Relaxed crystal structures

AgBi2O2I3 (I4/mmm), relaxed in r2SCAN+rVV10:
{"group": "I4/mmm", "cell": {"a": 4.056, "c": 24.878}, "sites": [["Ag", "2a", 0, 0, 0], ["I", "2b", 0, 0, 0.5], ["I", "4e", 0, 0, 0.1296], ["O", "4d", 0, 0.5, 0.25], ["Bi", "4e", 0, 0, 0.2978]]}

BiSbS2I2 (Pmn21), relaxed in r2SCAN+rVV10:
{"group": "Pmn2_1", "cell": {"a": 4.122, "b": 8.593, "c": 10.324}, "sites": [["Bi", "2a", 0, 0.8856, 0.124], ["Sb", "2a", 0, 0.364, 0.3773], ["S", "2a", 0, 0.5984, 0.0385], ["S", "2a", 0, 0.0887, 0.4457], ["I", "2a", 0, 0.259, 0.8214], ["I", "2a", 0, 0.7609, 0.6663]]}

BiSbS2I2 (P21/m), relaxed in r2SCAN+rVV10:
{"group": "P2_1/m", "cell": {"a": 8.597, "b": 4.13, "c": 10.332, "beta": 90.25}, "sites": [["Bi", "2e", 0.1251, 0.25, 0.1263], ["Sb", "2e", 0.6203, 0.25, 0.3793], ["S", "2e", 0.839, 0.25, 0.0469], ["S", "2e", 0.3464, 0.25, 0.4553], ["I", "2e", 0.5096, 0.25, 0.8225], ["I", "2e", 0.0095, 0.25, 0.6681]]}

BiSbSe2I2 (P21/m), relaxed in r2SCAN+rVV10:
{"group": "P2_1/m", "cell": {"a": 8.804, "b": 4.185, "c": 10.61, "beta": 89.89}, "sites": [["Bi", "2e", 0.1219, 0.25, 0.1306], ["Sb", "2e", 0.6177, 0.25, 0.3731], ["Se", "2e", 0.8294, 0.25, 0.0491], ["Se", "2e", 0.3362, 0.25, 0.4551], ["I", "2e", 0.5167, 0.25, 0.8207], ["I", "2e", 0.0137, 0.25, 0.6694]]}

BiSbS2I2 (Pmc21), relaxed in r2SCAN+rVV10:
{"group": "Pmc2_1", "cell": {"a": 4.131, "b": 10.286, "c": 8.607}, "sites": [["Bi", "2a", 0, 0.8776, 0.134], ["Sb", "2b", 0.5, 0.6307, 0.8857], ["S", "2a", 0, 0.7965, 0.849], ["S", "2b", 0.5, 0.7027, 0.1614], ["I", "2a", 0, 0.5711, 0.5116], ["I", "2b", 0.5, 0.9151, 0.4951]]}

BiSbS2I2 (Pmn21), relaxed in r2SCAN:
{"group": "Pmn2_1", "cell": {"a": 4.146, "b": 8.828, "c": 10.592}, "sites": [["Bi", "2a", 0, 0.8754, 0.121], ["Sb", "2a", 0, 0.3525, 0.3723], ["S", "2a", 0, 0.6015, 0.0288], ["S", "2a", 0, 0.0888, 0.448], ["I", "2a", 0, 0.2634, 0.8137], ["I", "2a", 0, 0.7698, 0.6682]]}
